Relaxed structures: Fm-3m Pd(111) on I4122 CdAs2(110)

8 cells of Pd(111) on 2 of CdAs2(110), with [1-21] along [001]; the film is strained by +2.6% and −1.5% in the plane and −0.3% along its normal. The learned potential PET-MAD placed the film on the substrate, for up to three pairs of terminations. DFT then relaxed up to 6 Å on each side of the interface, with the rest of the substrate held and the rest of the film rigid, and the same atoms of each slab alone.

The interface (As32Cd16Pd48), relaxed in r2SCAN+rVV10:
96
Lattice="4.7008 0 0 0 11.3092 0 0 0 48" pbc="T T F"
Cd 0.021 11.258 7.018
As 0.635 4.64 8.357
As 4.064 6.673 8.353
As 1.862 1.122 8.485
As 2.836 10.188 8.499
Cd 3.63 2.998 9.533
Cd 1.07 8.304 9.54
As 1.734 4.602 10.527
As 2.966 6.702 10.527
As 0.577 1.075 10.561
As 4.131 10.235 10.571
Cd 2.35 0 12.306
Cd 0 5.655 12.306
As 4.113 1.071 14.061
As 2.938 4.583 14.061
As 1.763 6.726 14.061
As 0.588 10.238 14.061
Cd 1.175 2.827 15.133
Cd 3.526 8.482 15.133
As 2.938 1.071 16.204
As 4.113 4.583 16.204
As 0.588 6.726 16.204
As 1.763 10.238 16.204
Cd 0 0 17.96
Cd 2.35 5.655 17.96
As 1.763 1.071 19.716
As 0.588 4.583 19.716
As 4.113 6.726 19.716
As 2.938 10.238 19.716
Cd 3.526 2.827 20.788
Cd 1.175 8.482 20.788
As 0.588 1.071 21.859
As 1.763 4.583 21.859
As 2.938 6.726 21.859
As 4.113 10.238 21.859
Cd 0.038 5.779 23.558
Cd 2.307 11.197 23.625
As 3.047 4.481 25.231
As 4.078 0.87 25.454
Cd 1.076 2.832 25.51
As 1.74 6.62 25.454
As 0.766 10.192 25.619
Cd 3.607 8.403 25.787
As 2.652 1.151 27.536
Cd 2.925 5.302 27.703
As 2.314 10.004 27.846
As 0.494 7.16 28.007
As 0.168 3.181 28.208
Pd 3.847 1.496 29.619
Pd 1.442 0.115 29.72
Pd 1.379 8.616 29.694
Pd 1.376 5.771 29.815
Pd 3.796 10.024 29.798
Pd 3.678 7.177 29.858
Pd 1.576 2.946 30.024
Pd 3.827 4.346 30.003
Pd 3.068 0.136 32.036
Pd 0.731 10.014 32.049
Pd 0.716 1.487 32.087
Pd 3.068 5.788 32.143
Pd 0.717 7.218 32.084
Pd 3.064 8.623 32.072
Pd 3.118 2.908 32.187
Pd 0.76 4.376 32.189
Pd 4.689 0.117 34.314
Pd 2.353 1.514 34.342
Pd 2.345 7.223 34.336
Pd 4.69 8.625 34.326
Pd 2.342 10.029 34.316
Pd 0.033 2.941 34.371
Pd 2.38 4.373 34.37
Pd 0.013 5.805 34.35
Pd 1.628 0.136 36.566
Pd 3.978 1.549 36.566
Pd 1.628 2.963 36.566
Pd 3.978 4.377 36.566
Pd 1.628 5.79 36.566
Pd 3.978 7.204 36.566
Pd 1.628 8.618 36.566
Pd 3.978 10.031 36.566
Pd 3.256 0.138 38.773
Pd 0.905 1.552 38.773
Pd 3.256 2.965 38.773
Pd 0.905 4.379 38.773
Pd 3.256 5.793 38.773
Pd 0.905 7.206 38.773
Pd 3.256 8.62 38.773
Pd 0.905 10.033 38.773
Pd 0.183 0.138 41.014
Pd 2.534 1.551 41.014
Pd 0.183 2.965 41.014
Pd 2.534 4.379 41.014
Pd 0.183 5.792 41.014
Pd 2.534 7.206 41.014
Pd 0.183 8.62 41.014
Pd 2.534 10.033 41.014

The strained slab of Fm-3m Pd(111) alone (Pd48), relaxed in r2SCAN+rVV10:
48
Lattice="4.7008 0 0 0 11.3092 0 0 0 25.6" pbc="T T F"
Pd 1.419 0.144 7.241
Pd 3.769 1.558 7.239
Pd 1.418 2.971 7.24
Pd 3.769 4.385 7.241
Pd 1.419 5.798 7.241
Pd 3.769 7.212 7.243
Pd 1.418 8.627 7.243
Pd 3.77 10.039 7.241
Pd 3.057 0.143 9.484
Pd 0.704 1.556 9.483
Pd 3.054 2.968 9.483
Pd 0.705 4.383 9.483
Pd 3.055 5.796 9.484
Pd 0.706 7.209 9.484
Pd 3.056 8.624 9.485
Pd 0.706 10.038 9.485
Pd 4.693 0.141 11.697
Pd 2.339 1.552 11.697
Pd 4.691 2.967 11.696
Pd 2.341 4.38 11.697
Pd 4.692 5.794 11.697
Pd 2.342 7.208 11.697
Pd 4.692 8.621 11.696
Pd 2.342 10.035 11.698
Pd 1.623 0.138 13.912
Pd 3.973 1.552 13.912
Pd 1.623 2.965 13.912
Pd 3.973 4.379 13.912
Pd 1.623 5.792 13.912
Pd 3.973 7.206 13.912
Pd 1.623 8.62 13.912
Pd 3.973 10.033 13.912
Pd 3.251 0.14 16.119
Pd 0.9 1.554 16.119
Pd 3.251 2.967 16.119
Pd 0.9 4.381 16.119
Pd 3.251 5.795 16.119
Pd 0.9 7.208 16.119
Pd 3.251 8.622 16.119
Pd 0.9 10.036 16.119
Pd 0.178 0.14 18.36
Pd 2.529 1.554 18.36
Pd 0.178 2.967 18.36
Pd 2.529 4.381 18.36
Pd 0.178 5.795 18.36
Pd 2.529 7.208 18.36
Pd 0.178 8.622 18.36
Pd 2.529 10.035 18.36
